Relaxed structures: Sc6BSe5

In Sc6BSe5, one Se atom in 15 (site 3 of 3) was replaced by P, S or Br. All runs used one cell of 36 atoms, in which the atoms and the lattice relaxed.

Sc6BSe5 (C2/m), relaxed in r2SCAN:
{"group": "C2/m", "cell": {"a": 6.618, "b": 11.449, "c": 6.596, "beta": 109.4}, "sites": [["B", "2a", 0, 0, 0], ["Sc", "4i", 0.219, 0, 0.7719], ["Sc", "8j", 0.2221, 0.1477, 0.2245], ["Se", "2d", 0, 0.5, 0.5], ["Se", "4g", 0, 0.3343, 0], ["Se", "4h", 0, 0.1737, 0.5]]}

Sc6BSe5 (C2/m), relaxed in PBEsol:
{"group": "C2/m", "cell": {"a": 6.536, "b": 11.294, "c": 6.513, "beta": 109.37}, "sites": [["B", "2a", 0, 0, 0], ["Sc", "4i", 0.22, 0, 0.7688], ["Sc", "8j", 0.2235, 0.1491, 0.2252], ["Se", "2d", 0, 0.5, 0.5], ["Se", "4g", 0, 0.3349, 0], ["Se", "4h", 0, 0.1755, 0.5]]}

Sc6BSe5 (C2/m), relaxed in r2SCAN+rVV10:
{"group": "C2/m", "cell": {"a": 6.592, "b": 11.402, "c": 6.571, "beta": 109.38}, "sites": [["B", "2a", 0, 0, 0], ["Sc", "4i", 0.2196, 0, 0.7709], ["Sc", "8j", 0.2227, 0.1482, 0.2249], ["Se", "2d", 0, 0.5, 0.5], ["Se", "4g", 0, 0.3344, 0], ["Se", "4h", 0, 0.1742, 0.5]]}

Sc6BSe5 (C2/m), relaxed in HSE06:
{"group": "C2/m", "cell": {"a": 6.597, "b": 11.413, "c": 6.574, "beta": 109.34}, "sites": [["B", "2a", 0, 0, 0], ["Sc", "4i", 0.2187, 0, 0.7719], ["Sc", "8j", 0.2216, 0.1475, 0.2237], ["Se", "2d", 0, 0.5, 0.5], ["Se", "4g", 0, 0.3345, 0], ["Se", "4h", 0, 0.1744, 0.5]]}

P substituting for Se (site 3 of 3) in Sc6BSe5 (C2/m), 1 in 15, relaxed in r2SCAN:
36
Lattice="1.1181 -5.7051 6.1938 1.1181 5.7051 6.1938 -8.8229 0 6.2067" pbc="T T T"
Sc -1.915 -0.002 1.397
Sc 0.213 -3.99 4.74
Sc -3.176 -1.695 4.807
Sc -0.246 -0.004 4.783
Sc -3.176 1.69 4.801
Se -5.51 -1.87 6.172
Se 1.119 -1.87 6.224
B -8.807 -0.007 6.209
B -2.196 -0.001 6.198
Se -5.496 1.889 6.21
Se 1.105 1.889 6.187
Sc -1.215 -1.695 7.589
Sc -4.145 -0.004 7.613
Sc -7.832 1.681 7.591
Sc -1.215 1.69 7.596
Sc -7.77 -1.787 7.673
P -6.607 -3.72 9.301
Se 0.027 -3.725 9.29
Se -3.29 -1.983 9.296
Se -6.607 0.014 9.301
Se 0 -0.001 9.31
Se -3.3 1.98 9.3
Se -6.607 3.715 9.301
Se 0.017 3.722 9.294
Sc -5.444 -1.787 10.93
Sc 1.277 -1.682 10.993
Sc -2.476 -0.002 11
Sc -5.382 1.681 11.012
Se -1.077 -1.888 12.392
B -4.407 -0.007 12.394
Se -1.077 1.883 12.392
Sc -3.432 -1.682 13.791
Sc -3.486 1.715 13.85
Sc -6.354 0.073 13.898
Se -2.155 -0.001 15.473
Sc -4.624 0.073 17.093

P substituting for Se (site 3 of 3) in Sc6BSe5 (C2/m), 1 in 15, relaxed in PBEsol:
36
Lattice="1.1074 -5.6303 6.1177 1.1074 5.6303 6.1177 -8.7093 0 6.1251" pbc="T T T"
Sc -1.906 -0.002 1.399
Sc 0.202 -3.927 4.687
Sc -3.14 -1.685 4.741
Sc -0.225 -0.005 4.704
Sc -3.141 1.682 4.735
Sc 0.151 3.955 4.737
Se -5.44 -1.838 6.091
Se 1.11 -1.838 6.149
B -8.692 -0.008 6.13
B -2.165 -0.001 6.12
Se -5.425 1.857 6.129
Se 1.096 1.857 6.111
Sc -1.189 -1.685 7.5
Sc -4.104 -0.005 7.537
Sc -7.723 1.673 7.499
Sc -1.188 1.682 7.505
Sc -7.667 -1.769 7.573
P -6.519 -3.66 9.183
Se 0.032 -3.655 9.176
Se -3.245 -1.977 9.178
Se -6.519 0.012 9.183
Se 0.003 0 9.199
Se -3.254 1.975 9.181
Se -6.519 3.651 9.183
Se 0.023 3.654 9.18
Sc -5.372 -1.769 10.792
Sc -2.423 -0.002 10.841
Sc -5.316 1.673 10.866
Se -1.057 -1.857 12.238
B -4.347 -0.008 12.236
Se -1.057 1.852 12.238
Sc -3.373 -1.676 13.621
Sc -6.28 0.069 13.735
Sc -3.425 1.703 13.671
Se -2.117 0 15.277
Sc -4.544 0.069 16.866

P substituting for Se (site 3 of 3) in Sc6BSe5 (C2/m), 1 in 15, relaxed in r2SCAN+rVV10:
36
Lattice="1.1149 -5.6828 6.1713 1.1149 5.6828 6.1713 -8.7871 0 6.1823" pbc="T T T"
Sc -1.915 -0.002 1.398
Sc 0.208 -3.97 4.724
Sc -3.166 -1.693 4.787
Sc -0.238 -0.004 4.759
Sc -3.166 1.689 4.78
Se -5.488 -1.86 6.148
Se 1.116 -1.86 6.202
B -8.772 -0.007 6.186
B -2.186 -0.001 6.175
Se -5.474 1.88 6.186
Se 1.102 1.88 6.164
Sc -7.737 -1.782 7.644
Sc -1.206 -1.693 7.563
Sc -4.134 -0.004 7.591
Sc -7.797 1.68 7.564
Sc -1.206 1.689 7.57
P -6.579 -3.703 9.266
Se 0.028 -3.703 9.256
Se -3.275 -1.981 9.261
Se -6.579 0.014 9.266
Se 0 -0.001 9.278
Se -3.285 1.979 9.265
Se -6.579 3.695 9.266
Se 0.018 3.702 9.26
Sc -5.422 -1.782 10.888
Sc 1.27 -1.681 10.951
Sc -2.457 -0.002 10.952
Sc -5.361 1.68 10.968
Se -1.071 -1.879 12.346
B -4.387 -0.007 12.346
Se -1.071 1.874 12.346
Sc -3.412 -1.681 13.741
Sc -6.332 0.071 13.849
Sc -3.465 1.713 13.797
Se -2.142 -0.001 15.415
Sc -4.597 0.071 17.026

P substituting for Se (site 3 of 3) in Sc6BSe5 (C2/m), 1 in 15, relaxed in HSE06:
36
Lattice="1.116 -5.6854 6.1748 1.116 5.6854 6.1748 -8.795 0 6.1856" pbc="T T T"
Sc -1.902 -0.003 1.392
Sc 0.218 -3.98 4.731
Sc -3.164 -1.686 4.796
Sc -0.248 -0.005 4.769
Sc -3.164 1.683 4.789
Se -5.493 -1.859 6.148
Se 1.118 -1.859 6.208
B -8.778 -0.008 6.189
B -2.188 -0.001 6.178
Se -5.477 1.88 6.19
Se 1.102 1.88 6.167
Sc -7.746 -1.779 7.644
Sc -1.212 -1.686 7.56
Sc -4.128 -0.005 7.588
Sc -7.807 1.674 7.561
Sc -1.211 1.683 7.568
P -6.585 -3.698 9.271
Se 0.029 -3.703 9.261
Se -3.278 -1.986 9.265
Se -6.585 0.016 9.271
Se -0.001 -0.001 9.285
Se -3.288 1.983 9.271
Se -6.585 3.692 9.271
Se 0.018 3.7 9.266
Sc -5.425 -1.779 10.899
Sc 1.278 -1.675 10.961
Sc -2.473 -0.003 10.965
Sc -5.363 1.674 10.982
Se -1.072 -1.878 12.353
B -4.393 -0.008 12.353
Se -1.072 1.873 12.353
Sc -3.422 -1.675 13.745
Sc -3.477 1.706 13.801
Sc -6.33 0.076 13.856
Se -2.142 -0.001 15.422
Sc -4.608 0.076 17.036

S substituting for Se (site 3 of 3) in Sc6BSe5 (C2/m), 1 in 15, relaxed in r2SCAN:
36
Lattice="1.1244 -5.7109 6.2001 1.1244 5.7109 6.2001 -8.792 0 6.1984" pbc="T T T"
Sc -1.925 0.004 1.4
Sc -3.16 -1.692 4.807
Sc -0.233 -0.001 4.784
Sc -3.159 1.688 4.805
Se -5.491 -1.884 6.19
B -8.778 -0.001 6.19
B -2.181 -0.001 6.2
Se -5.483 1.893 6.194
Se 1.12 1.893 6.205
Sc -7.791 -1.713 7.602
Sc -1.202 -1.692 7.592
Sc -4.129 -0.001 7.615
Sc -7.804 1.686 7.582
Sc -1.204 1.688 7.594
Se -3.268 -5.708 9.293
S -6.577 -3.77 9.299
Se 0.039 -3.726 9.297
Se -3.278 -1.987 9.301
Se -6.577 -0.006 9.299
Se 0.03 0.003 9.306
Se -3.277 1.985 9.302
Se -6.577 3.722 9.299
Se 0.04 3.724 9.298
Sc -5.363 -1.713 10.995
Sc 1.279 -1.686 11.002
Sc -2.437 0.004 10.999
Sc -5.351 1.686 11.015
Sc 1.328 1.697 10.967
Se -7.664 -1.884 12.407
Se -1.057 -1.889 12.4
B -4.376 -0.001 12.407
Se -1.057 1.891 12.4
Sc -3.393 -1.686 13.797
Sc -3.441 1.697 13.832
Sc -6.312 0.033 13.858
Sc -4.594 0.033 17.14

S substituting for Se (site 3 of 3) in Sc6BSe5 (C2/m), 1 in 15, relaxed in PBEsol:
36
Lattice="1.1125 -5.6323 6.1216 1.1125 5.6323 6.1216 -8.6833 0 6.1171" pbc="T T T"
Sc -1.911 0.003 1.4
Sc 0.199 -3.943 4.705
Sc -3.128 -1.682 4.74
Sc -0.216 -0.001 4.704
Sc -3.126 1.68 4.738
Se -5.422 -1.848 6.104
B -8.667 -0.003 6.111
B -2.153 0 6.12
Se -5.413 1.859 6.115
Se 1.107 1.859 6.125
Sc -7.679 -1.715 7.517
Sc -1.178 -1.682 7.5
Sc -4.09 -0.001 7.536
Sc -7.698 1.677 7.489
Sc -1.18 1.68 7.502
S -6.494 -3.692 9.179
Se 0.042 -3.655 9.18
Se -3.234 -1.98 9.181
Se -6.494 -0.002 9.179
Se 0.028 0.004 9.193
Se -3.235 1.978 9.182
Se -6.494 3.653 9.179
Se 0.041 3.653 9.181
Sc -5.31 -1.715 10.84
Sc -2.395 0.003 10.84
Sc 1.262 -1.677 10.86
Sc -5.291 1.677 10.869
Se -1.04 -1.856 12.242
B -4.322 -0.003 12.246
Se -1.04 1.858 12.242
Se -7.567 -1.848 12.253
Sc -3.342 -1.677 13.623
Sc -6.244 0.037 13.701
Sc -3.392 1.689 13.657
Se -2.109 0.004 15.29
Sc -4.519 0.037 16.9

S substituting for Se (site 3 of 3) in Sc6BSe5 (C2/m), 1 in 15, relaxed in r2SCAN+rVV10:
36
Lattice="1.1204 -5.6866 6.1764 1.1204 5.6866 6.1764 -8.7576 0 6.1743" pbc="T T T"
Sc -1.923 0.003 1.401
Sc 0.2 -3.991 4.749
Sc -3.151 -1.69 4.786
Sc -0.226 -0.001 4.76
Sc -3.149 1.687 4.784
Se -5.469 -1.873 6.165
B -8.744 -0.001 6.167
B -2.172 -0.001 6.176
Se -5.461 1.883 6.171
Se 1.116 1.883 6.181
Sc -7.755 -1.715 7.579
Sc -1.193 -1.69 7.565
Sc -4.119 -0.001 7.591
Sc -7.77 1.685 7.556
Sc -1.195 1.687 7.568
Se -3.254 -5.684 9.255
S -6.551 -3.743 9.263
Se 0.039 -3.704 9.262
Se -3.264 -1.985 9.265
Se -6.551 -0.005 9.263
Se 0.03 0.003 9.273
Se -3.264 1.983 9.266
Se -6.551 3.701 9.263
Se 0.04 3.701 9.263
Sc -5.347 -1.715 10.947
Sc 1.273 -1.685 10.959
Sc -2.422 0.003 10.95
Sc -5.332 1.685 10.97
Se -7.633 -1.873 12.361
Se -1.052 -1.879 12.352
B -4.359 -0.001 12.358
Se -1.052 1.881 12.352
Sc -3.376 -1.685 13.745
Sc -6.292 0.034 13.81
Sc -3.424 1.695 13.779
Sc -4.569 0.034 17.068

S substituting for Se (site 3 of 3) in Sc6BSe5 (C2/m), 1 in 15, relaxed in HSE06:
36
Lattice="1.1238 -5.6918 6.1808 1.1238 5.6918 6.1808 -8.7619 0 6.1747" pbc="T T T"
Sc -1.913 0.003 1.393
Sc 0.209 -4.003 4.756
Sc -3.147 -1.683 4.796
Sc -0.232 0 4.77
Sc -3.145 1.68 4.792
Se -5.471 -1.875 6.167
B -8.747 -0.001 6.166
B -2.171 -0.001 6.179
Se -5.462 1.885 6.171
Se 1.119 1.885 6.186
Sc -7.775 1.679 7.549
Sc -7.764 -1.705 7.57
Sc -1.196 -1.683 7.562
Sc -4.111 0 7.588
Sc -1.198 1.68 7.565
S -6.552 -3.751 9.266
Se 0.044 -3.705 9.267
Se -3.263 -1.989 9.27
Se -6.552 -0.006 9.266
Se 0.032 0.003 9.279
Se -3.263 1.987 9.271
Se -6.552 3.7 9.266
Se 0.044 3.702 9.269
Sc -5.341 -1.705 10.962
Sc 1.284 -1.678 10.972
Sc -2.43 0.003 10.965
Sc -5.33 1.679 10.983
Se -7.634 -1.875 12.365
Se -1.048 -1.88 12.36
B -4.358 -0.001 12.366
Se -1.048 1.882 12.36
Sc -3.379 -1.678 13.747
Sc -6.286 0.034 13.812
Sc -3.429 1.689 13.782
Se -2.128 0.003 15.44
Sc -4.571 0.034 17.082

Br substituting for Se (site 3 of 3) in Sc6BSe5 (C2/m), 1 in 15, relaxed in r2SCAN:
36
Lattice="1.1206 -5.7441 6.2467 1.1206 5.7441 6.2467 -8.7924 0 6.2506" pbc="T T T"
Sc -1.978 0.003 1.438
Se -4.423 0.003 3.148
Sc -3.161 -1.686 4.849
Sc -0.236 0.008 4.824
Sc -3.159 1.698 4.85
B -2.184 0.003 6.248
Se -5.49 -1.932 6.297
Sc -1.206 -1.686 7.647
Sc -7.876 -1.619 7.603
Sc -1.208 1.698 7.646
Sc -4.132 0.008 7.672
Se 0.056 0.003 9.348
Br -6.58 -3.774 9.373
Se 0.024 -3.747 9.371
Se -3.286 -1.995 9.371
Se -6.58 -0.019 9.373
Se -3.271 1.997 9.372
Se 0.039 3.749 9.371
Se -6.58 3.76 9.373
Sc 1.251 -1.693 11.095
Sc -5.284 -1.619 11.144
Sc -2.389 0.003 11.058
Sc -5.332 1.7 11.099
Sc 1.179 1.677 11.143
Sc -5.725 5.669 11.151
Se -7.67 -1.932 12.449
Se -4.383 -3.836 12.479
Se -1.063 -1.907 12.495
B -4.345 0.018 12.508
B 2.219 0.018 12.482
Se -7.656 1.908 12.514
Se -1.063 1.913 12.495
Sc -6.314 -0.075 13.843
Sc -3.306 1.677 13.846
Sc -6.707 -4.044 13.895
Sc -3.377 -1.693 13.894

Br substituting for Se (site 3 of 3) in Sc6BSe5 (C2/m), 1 in 15, relaxed in PBEsol:
36
Lattice="1.1087 -5.6661 6.1668 1.1087 5.6661 6.1668 -8.6786 0 6.1669" pbc="T T T"
Sc -1.968 0.003 1.439
Se -4.366 0.001 3.108
Sc -0.218 0.009 4.744
Sc -3.128 -1.678 4.783
Sc -3.124 1.691 4.783
Se -5.418 -1.9 6.217
B -2.154 0.003 6.167
Sc -7.767 -1.612 7.507
Sc -1.18 -1.678 7.55
Sc -4.089 0.009 7.589
Sc -1.184 1.691 7.551
Se 0.026 -3.676 9.249
Se -3.239 -1.987 9.25
Se 0.059 0.001 9.225
Br -6.493 -3.699 9.25
Se -6.493 -0.019 9.25
Se -3.225 1.99 9.252
Se -6.493 3.682 9.25
Se 0.041 3.679 9.251
Sc 1.231 -1.687 10.947
Sc -2.339 0.003 10.894
Sc -5.268 1.693 10.95
Sc -5.219 -1.612 10.994
Sc 1.164 1.669 10.987
Sc -5.636 5.592 10.98
Se -4.323 -3.79 12.317
Se -7.568 -1.9 12.283
Se -1.045 -1.873 12.334
B -4.286 0.018 12.347
B 2.196 0.018 12.32
Se -1.045 1.88 12.334
Se -7.554 1.876 12.351
Sc -6.609 -3.973 13.717
Sc -3.321 -1.687 13.72
Sc -6.242 -0.074 13.687
Sc -3.254 1.669 13.68

Br substituting for Se (site 3 of 3) in Sc6BSe5 (C2/m), 1 in 15, relaxed in r2SCAN+rVV10:
36
Lattice="1.1166 -5.7188 6.2216 1.1166 5.7188 6.2216 -8.7563 0 6.2246" pbc="T T T"
Sc -1.976 0.003 1.438
Se -4.406 0.003 3.136
Sc -3.152 -1.685 4.827
Sc -0.228 0.008 4.799
Sc -3.149 1.698 4.828
B -2.174 0.003 6.223
Se -5.467 -1.922 6.272
Sc -1.197 -1.685 7.618
Sc -7.84 -1.618 7.573
Sc -4.12 0.008 7.646
Sc -1.2 1.698 7.617
Br -6.553 -3.747 9.335
Se 0.024 -3.724 9.332
Se -3.273 -1.993 9.333
Se -6.553 -0.02 9.335
Se 0.057 0.003 9.309
Se -3.257 1.995 9.334
Se -6.553 3.734 9.335
Se 0.04 3.726 9.334
Sc 1.243 -1.693 11.047
Sc -2.372 0.003 11.007
Sc -5.265 -1.618 11.097
Sc -5.314 1.699 11.051
Sc 1.175 1.675 11.093
Sc -5.696 5.645 11.096
Se -4.364 -3.821 12.428
Se -7.638 -1.922 12.398
Se -1.058 -1.896 12.444
B 2.212 0.018 12.43
Se -1.058 1.903 12.444
B -4.328 0.018 12.458
Se -7.624 1.898 12.463
Sc -6.675 -4.02 13.84
Sc -3.359 -1.693 13.841
Sc -6.293 -0.074 13.795
Sc -3.29 1.675 13.795

Br substituting for Se (site 3 of 3) in Sc6BSe5 (C2/m), 1 in 15, relaxed in HSE06:
36
Lattice="1.1201 -5.7278 6.2269 1.1201 5.7278 6.2269 -8.7616 0 6.2259" pbc="T T T"
Sc -1.974 0.003 1.43
Se -4.411 0.004 3.14
Sc -3.146 -1.675 4.834
Sc -0.235 0.013 4.806
Sc -3.146 1.697 4.836
Se -2.174 -3.816 6.227
B -2.174 0.005 6.227
Se -5.468 -1.925 6.279
Sc -1.201 -1.675 7.619
Sc -7.853 -1.613 7.569
Sc -4.113 0.013 7.647
Sc -1.201 1.697 7.617
Br -6.555 -3.758 9.339
Se 0.026 -3.726 9.338
Se -3.273 -1.997 9.337
Se -6.555 -0.021 9.339
Se 0.063 0.004 9.313
Se -3.254 2.002 9.342
Se -6.555 3.735 9.339
Se 0.045 3.731 9.343
Sc -2.373 0.003 11.023
Sc 1.251 -1.688 11.065
Sc -5.256 -1.613 11.11
Sc -5.303 1.689 11.067
Sc 1.182 1.664 11.111
Sc -5.712 5.649 11.114
Se -4.366 -3.829 12.436
Se -7.642 -1.925 12.4
B 2.216 0.018 12.441
Se -1.054 -1.9 12.453
B -4.324 0.018 12.466
Se -7.624 1.899 12.47
Sc -6.686 -4.039 13.839
Sc -3.358 -1.688 13.842
Sc -6.277 -0.079 13.792
Sc -3.289 1.664 13.796
